Relaxed crystal structures

MoOF3 (P42/mnm), relaxed in r2SCAN+rVV10:
{"group": "P4_2/mnm", "cell": {"a": 8.272, "c": 3.741}, "sites": [["Mo", "4f", 0.1446, 0.1446, 0], ["O", "4g", 0.3629, 0.6371, 0], ["F", "4g", 0.1023, 0.8977, 0], ["F", "8i", 0.1246, 0.3652, 0]]}

MnOF3 (P42/mnm), relaxed in r2SCAN+rVV10:
{"group": "P4_2/mnm", "cell": {"a": 8.003, "c": 3.515}, "sites": [["Mn", "4f", 0.1337, 0.1337, 0], ["O", "4g", 0.3785, 0.6215, 0], ["F", "4g", 0.1068, 0.8932, 0], ["F", "8i", 0.1222, 0.3473, 0]]}

RhOF3 (P42/mnm), relaxed in r2SCAN+rVV10:
{"group": "P4_2/mnm", "cell": {"a": 8.099, "c": 3.61}, "sites": [["Rh", "4f", 0.1371, 0.1371, 0], ["O", "4g", 0.3697, 0.6303, 0], ["F", "4g", 0.1118, 0.8882, 0], ["F", "8i", 0.1387, 0.3661, 0]]}
